Relaxed point defects in Ca2MgZn (Fm-3m)

Each is one defect in a periodic cell, named by the atoms that it adds and removes. Nearby atoms may have rearranged, and its site needn't be the most stable one. Unless it was free, the lattice is the bulk crystal's, which may come from another functional.

One Ca vacancy (Ca23Mg12Zn12), relaxed in r2SCAN:
47
Lattice="7.6183 0 7.6183 0 -7.6183 -7.6183 7.6183 7.6183 -7.6183" pbc="T T T"
Ca 5.837 -1.781 -13.441
Zn 7.743 0.125 -11.552
Ca 5.758 -1.861 -9.567
Ca 9.632 -1.781 -9.646
Ca 5.837 2.014 -9.646
Ca 9.537 1.919 -9.338
Mg 7.594 -0.024 -7.619
Zn 11.297 -0.045 -7.488
Zn 7.573 3.679 -7.488
Mg 0.763 -6.856 -6.859
Mg 3.028 -4.59 -6.837
Ca 5.596 -2.023 -5.823
Ca 9.508 -1.908 -5.699
Ca 9.465 1.846 -5.655
Ca 5.711 1.889 -5.699
Ca 13.147 1.919 -5.728
Ca 9.537 5.529 -5.728
Mg 3.05 -6.856 -4.572
Mg 0.763 -4.568 -4.572
Zn 3.729 -3.889 -3.862
Mg 7.571 -3.747 -3.762
Mg 3.871 -0.048 -3.762
Mg 11.429 -0.024 -3.785
Zn 11.297 3.679 -3.764
Mg 7.594 3.81 -3.785
Zn 7.502 -0.116 -3.693
Ca 13.394 5.776 -1.967
Ca 5.714 -5.844 -1.905
Ca 1.774 -1.904 -1.905
Ca 9.508 1.889 -1.901
Ca 5.651 -1.967 -1.842
Ca 9.632 -2.023 -1.786
Ca 5.596 2.014 -1.786
Mg 7.571 -0.048 -0.062
Zn 11.546 0.18 -0.118
Zn 7.798 3.928 -0.118
Mg 3.817 -3.801 -0.008
Mg 11.474 3.856 -0.047
Zn 7.671 -3.889 0.08
Zn 3.729 0.053 0.08
Ca 9.578 1.96 1.85
Ca 9.51 -1.709 1.917
Ca 5.91 1.892 1.917
Ca 5.714 -1.904 2.035
Zn 11.546 3.928 3.629
Zn 7.728 0.11 3.699
Ca 9.51 1.892 5.518

One Mg vacancy (Ca24Mg11Zn12), relaxed in r2SCAN:
47
Lattice="7.6183 0 7.6183 0 -7.6183 -7.6183 7.6183 7.6183 -7.6183" pbc="T T T"
Zn 7.615 -0.004 -11.292
Ca 5.715 -1.904 -9.512
Ca 9.548 1.929 -9.548
Mg 7.68 0.062 -7.68
Mg 3.789 -3.829 -7.627
Zn 3.809 0 -7.618
Zn 11.292 -0.004 -7.615
Zn 7.615 3.674 -7.615
Ca 1.854 -5.764 -5.758
Ca 13.382 1.86 -5.764
Ca 5.761 5.761 -5.761
Ca 9.478 5.764 -5.764
Ca 5.7 -5.695 -5.7
Ca 1.923 -1.918 -5.7
Ca 5.728 -1.891 -5.728
Ca 9.512 -1.904 -5.715
Ca 5.715 1.894 -5.715
Ca 9.537 1.918 -5.695
Mg 0 -3.809 -3.809
Zn 3.795 -3.824 -3.795
Mg 7.627 -3.829 -3.789
Mg 3.789 0.009 -3.789
Zn 7.618 0 -3.809
Mg 11.448 -0.009 -3.829
Zn 3.809 3.809 -3.809
Mg 7.61 3.829 -3.829
Zn 11.442 3.824 -3.824
Ca 5.758 -5.764 -1.854
Ca 1.854 -1.86 -1.854
Ca 5.7 -1.918 -1.923
Ca 9.522 -1.894 -1.904
Ca 1.857 1.857 -1.857
Ca 5.724 1.904 -1.904
Ca 9.509 1.891 -1.891
Ca 13.313 1.918 -1.918
Ca 9.537 5.695 -1.918
Ca 13.382 5.764 -1.86
Mg 3.809 -3.809 0
Zn 7.622 -3.674 -0.004
Zn 3.944 0.004 -0.004
Zn 7.618 3.809 0
Mg 11.448 3.829 0.009
Mg 7.556 -0.062 0.062
Ca 5.689 -1.929 1.929
Ca 9.522 1.904 1.894
Zn 7.622 0.004 3.674
Mg 3.809 0 3.809

One Zn vacancy (Ca24Mg12Zn11), relaxed in r2SCAN:
47
Lattice="7.6183 0 7.6183 0 -7.6183 -7.6183 7.6183 7.6183 -7.6183" pbc="T T T"
Zn 7.627 0.008 -11.427
Ca 5.724 -1.894 -9.531
Ca 9.512 -1.912 -9.512
Ca 5.706 1.894 -9.512
Ca 9.505 1.887 -9.505
Mg 3.813 -3.806 -7.69
Zn 7.61 -3.808 -7.61
Zn 3.81 -0.008 -7.61
Mg 7.618 0 -7.618
Zn 11.427 0.008 -7.627
Zn 7.627 3.808 -7.627
Mg 7.601 7.601 -7.601
Mg 11.424 3.806 -7.547
Ca 1.881 -5.737 -5.74
Ca 5.731 -1.887 -5.731
Ca 9.531 -1.894 -5.724
Ca 5.724 1.912 -5.724
Ca 9.512 1.894 -5.706
Ca 13.33 1.889 -5.712
Ca 5.702 5.702 -5.702
Ca 9.507 5.712 -5.712
Mg 7.69 -3.806 -3.813
Zn 7.61 -0.008 -3.81
Mg 11.427 0 -3.809
Mg 3.813 0.071 -3.813
Zn 3.783 3.783 -3.783
Mg 7.618 3.809 -3.809
Zn 11.453 3.835 -3.835
Mg 15.165 3.806 -3.806
Mg 11.424 7.547 -3.806
Ca 5.74 -5.737 -1.881
Ca 1.881 -1.879 -1.881
Ca 5.737 -1.881 -1.879
Ca 9.525 -1.889 -1.907
Ca 1.887 1.887 -1.887
Ca 5.73 1.907 -1.907
Ca 9.534 1.916 -1.916
Ca 13.33 5.712 -1.889
Zn 7.618 -3.809 0
Zn 3.809 0 0
Mg 7.636 0.018 -0.018
Mg 11.427 3.809 0
Ca 5.731 -1.887 1.887
Ca 9.497 -1.881 1.881
Ca 5.737 1.879 1.881
Ca 9.525 1.907 1.889
Zn 7.618 0 3.809
